Relaxed surfaces of Hf4BN2 (C2/m)

Miller indices refer to the conventional cell with roughly a = 10.8 Å, b = 3.3 Å, c = 5.6 Å, beta = 100.0°. A slab's termination, or an adsorbate's site, needn't be the most stable one. Unless it was free, the lattice is the bulk crystal's, which may come from another functional.

A (001) slab (3 B, 12 Hf and 6 N atoms), relaxed in r2SCAN:
21
Lattice="3.2841 0 0 -1.642 5.4637 0 0 0 30.0635" pbc="T T F"
Hf 0 4.887 7.618
N 1.642 3.596 8.19
Hf 0 2.036 8.872
B 1.642 0.526 9.527
Hf 1.642 4.502 10.273
N 0 2.959 10.894
Hf 1.642 1.624 11.589
Hf 0 3.897 12.998
N 1.642 2.536 13.67
Hf 0 1.032 14.376
B 0 4.995 15.032
Hf 1.642 3.493 15.687
N 0 1.989 16.394
Hf 1.642 0.629 17.066
Hf 0 2.901 18.475
N 1.642 1.566 19.169
Hf 0 0.023 19.79
B 0 3.999 20.537
Hf 1.642 2.489 21.191
N 0 0.929 21.873
Hf 0 5.102 22.446

A (31-1) slab (5 B, 20 Hf and 10 N atoms), relaxed in r2SCAN:
35
Lattice="6.4602 0 0 -3.1623 6.5759 0 0 0 24.3858" pbc="T T F"
B -1.58 4.942 7.391
N 1.643 1.651 7.531
N 4.874 1.687 7.55
Hf 3.205 0.102 7.637
Hf 0.08 0.123 7.668
Hf -0.007 3.201 7.701
Hf 3.309 3.256 7.715
B 3.245 0.002 9.867
Hf 1.652 1.701 9.887
Hf 4.87 1.671 9.909
N 0.042 3.317 9.87
N 3.301 3.278 9.881
Hf -1.539 4.919 9.87
Hf 1.638 4.859 9.925
Hf 3.304 3.325 12.11
B 4.9 1.623 12.193
Hf 0.035 3.318 12.186
N -1.535 4.879 12.19
N 1.712 4.943 12.196
Hf 0.142 6.504 12.2
Hf 3.333 6.496 12.276
Hf 1.687 1.545 14.499
Hf 4.929 1.575 14.477
B 0.094 3.244 14.518
Hf 1.715 4.903 14.516
Hf -1.461 4.963 14.46
N -3.125 6.544 14.505
N 0.135 6.505 14.515
Hf 3.346 0.045 16.685
Hf 0.134 3.144 16.749
Hf 3.259 3.122 16.718
Hf -3.133 6.566 16.671
N 4.925 1.559 16.836
N 1.696 1.594 16.855
B 1.756 4.88 16.995

A (101) slab (5 B, 20 Hf and 10 N atoms), relaxed in r2SCAN:
35
Lattice="3.2841 0 0 0 13.0716 0 0 0 24.2613" pbc="T T F"
B 1.642 1.584 7.442
N 1.642 4.988 7.534
N 1.642 11.265 7.475
Hf 0 3.258 7.645
Hf 0 6.412 7.631
Hf 0 9.897 7.712
Hf 0 12.979 7.679
Hf 1.642 1.709 9.838
N 0 3.254 9.785
Hf 1.642 11.369 9.831
Hf 1.642 4.914 9.857
B 0 6.551 9.858
Hf 1.642 8.176 9.944
N 0 9.824 9.883
Hf 0 0.069 12.147
N 1.642 1.721 12.1
Hf 0 3.241 12.069
Hf 0 9.851 12.115
B 1.642 11.496 12.131
Hf 0 6.679 12.192
N 1.642 8.198 12.161
Hf 1.642 1.743 14.317
N 0 0.096 14.379
B 0 3.368 14.403
Hf 1.642 5.006 14.405
Hf 1.642 8.211 14.424
Hf 1.642 11.622 14.43
N 0 6.666 14.477
Hf 0 0.023 16.55
Hf 0 3.508 16.631
Hf 0 6.662 16.616
Hf 0 10.013 16.582
N 1.642 4.932 16.728
B 1.642 8.336 16.82
N 1.642 11.726 16.786

A (20-1) slab (4 B, 16 Hf and 8 N atoms), relaxed in r2SCAN:
28
Lattice="3.2841 0 0 1.642 7.1096 0 0 0 30.7776" pbc="T T F"
Hf 3.284 2.366 7.629
N 3.284 4.382 8.259
Hf 3.284 6.554 8.603
B 1.642 1.798 9.018
Hf 1.642 4.07 9.598
N 1.642 6.284 10.054
Hf 3.284 1.317 10.651
Hf 3.284 5.928 11.744
N 1.642 0.957 12.268
Hf 1.642 3.167 12.812
B 1.642 5.445 13.282
Hf 3.284 0.628 13.736
N 3.284 2.83 14.312
Hf 3.284 4.983 14.853
Hf 1.642 2.435 15.925
N 1.642 4.588 16.466
Hf 1.642 6.79 17.042
B 3.284 1.973 17.496
Hf 3.284 4.251 17.965
N 3.284 6.461 18.51
Hf 1.642 1.49 19.034
Hf 1.642 6.101 20.127
N 3.284 1.134 20.724
Hf 3.284 3.348 21.179
B 3.284 5.62 21.759
Hf 1.642 0.864 22.174
N 1.642 3.035 22.519
Hf 1.642 5.052 23.148
